Relaxed point defects in Na2Mo2O7 (Cmce)

Each is one defect in a periodic cell, named by the atoms that it adds and removes. Nearby atoms may have rearranged, and its site needn't be the most stable one. Unless it was free, the lattice is the bulk crystal's, which may come from another functional.

One O vacancy (Mo24Na24O83), relaxed in r2SCAN:
131
Lattice="0 -11.8493 0 10.7663 5.9247 0 0 11.8493 14.7453" pbc="T T T"
Na 8.999 -5.972 0.004
Na 1.843 -5.932 0.003
O 3.617 -4.275 0.016
O 0.08 -1.672 0.042
Na 8.959 -0.035 0.036
Na 5.394 -0.018 0.068
O 7.178 1.614 0.061
O 0.059 -7.467 0.32
O 7.251 -7.416 0.409
O 3.526 -1.456 0.47
Mo 10.726 -3.087 1.1
Mo 3.572 -3.016 1.249
Mo 7.248 2.912 1.254
O 1.471 -9.349 2.094
O 9.255 -3.163 2.069
Na 3.705 -7.995 2.192
O 5.053 -6.013 2.338
O 2.123 -3.244 2.263
O 5.009 -3.162 2.299
Na 7.134 -2.083 2.316
O 8.704 2.712 2.274
O 5.838 2.826 2.334
O 2.137 -6.12 2.385
Na 0.023 -2.141 2.44
O 5.712 -0.087 2.418
O 8.643 -0.131 2.428
O 9.51 5.891 2.395
O 7.177 -4.467 3.211
O 3.708 1.726 3.246
O 0.029 -4.528 3.271
Mo 1.805 -5.042 3.693
Mo 5.416 -4.968 3.662
O 1.808 -0.352 3.701
Mo 5.349 1.026 3.702
Mo 8.96 0.957 3.724
Mo 1.806 1.344 3.696
Mo 9.027 6.95 3.685
O 3.581 -4.529 4.114
O 10.668 7.649 4.143
O 7.199 1.46 4.175
Na 3.585 -2.139 4.946
O 1.472 -6.121 5.001
O 9.323 -0.087 5.049
O 4.867 -0.032 4.993
O 5.733 5.793 4.959
O 8.663 5.838 4.97
O 1.487 -3.247 5.125
O 5.672 -3.212 5.11
O 9.368 2.765 5.085
Na 7.242 3.842 5.071
O 8.537 8.752 5.051
Na 10.669 9.78 5.194
O 2.138 2.506 5.294
O 5.122 2.763 5.319
Mo 0.038 -3.015 6.137
Mo 7.127 8.838 6.131
Mo 3.651 2.841 6.288
O 0.084 -1.456 6.916
O 7.124 -1.49 6.975
O 3.552 4.384 7.068
O 3.53 -1.671 7.344
Na 8.983 5.907 7.318
O 7.198 7.54 7.324
Na 5.376 -0.047 7.382
Na 8.965 -0.019 7.4
O 10.756 1.65 7.37
O 7.233 4.245 7.412
Na 1.766 5.918 7.382
Na 5.417 5.891 7.351
Na 1.804 -0.016 7.513
O 3.677 1.581 7.51
O 10.749 10.195 7.46
O 0.011 1.449 7.81
O 7.18 1.431 7.821
O 3.6 7.362 7.777
Mo 3.583 -2.941 8.571
Mo 0 2.973 8.649
Mo 7.198 2.97 8.625
O 2.156 -2.795 9.641
O 5.739 3.165 9.643
Na 7.173 8.012 9.633
O 5.038 9.103 9.59
Na 0.009 -3.857 9.677
O 1.452 3.128 9.68
O 8.631 3.11 9.69
O 8.64 5.953 9.737
O 9.328 9.036 9.7
O 2.17 0.041 9.78
O 5.032 0.066 9.798
Na 3.618 2.079 9.789
O 1.441 5.981 9.765
O 5.752 5.999 9.755
O 9.337 11.892 9.774
O 0.014 -1.523 10.599
O 3.597 4.443 10.591
O 7.186 10.362 10.608
Mo 5.397 4.915 11.044
Mo 1.804 -1.044 11.066
Mo 1.804 4.914 11.065
Mo 8.983 4.901 11.053
Mo 5.392 10.826 11.079
Mo 8.978 10.839 11.087
O 0.011 4.442 11.54
O 7.188 4.438 11.523
O 3.594 10.326 11.532
O 9.342 5.991 12.334
Na 10.757 8.003 12.342
O 1.438 0.041 12.351
O 5.047 3.111 12.43
O 2.167 5.981 12.366
O 5.037 5.967 12.358
O 5.743 9.036 12.442
O 5.735 11.878 12.395
O 8.623 11.922 12.377
O 2.156 3.127 12.45
Na 3.599 7.992 12.455
O 1.453 9.054 12.49
O 8.635 9.089 12.488
Na 7.202 13.936 12.498
O 9.336 15.028 12.542
Mo 3.609 2.972 13.482
Mo 7.177 8.894 13.507
Mo 0.026 8.907 13.56
O 7.194 7.355 14.311
O 3.598 13.297 14.32
O 0.009 7.361 14.354
O 10.698 7.504 14.621
Na 1.805 11.832 14.618
O 3.626 4.269 14.672
Na 5.409 5.905 14.732
O 7.144 10.169 14.72
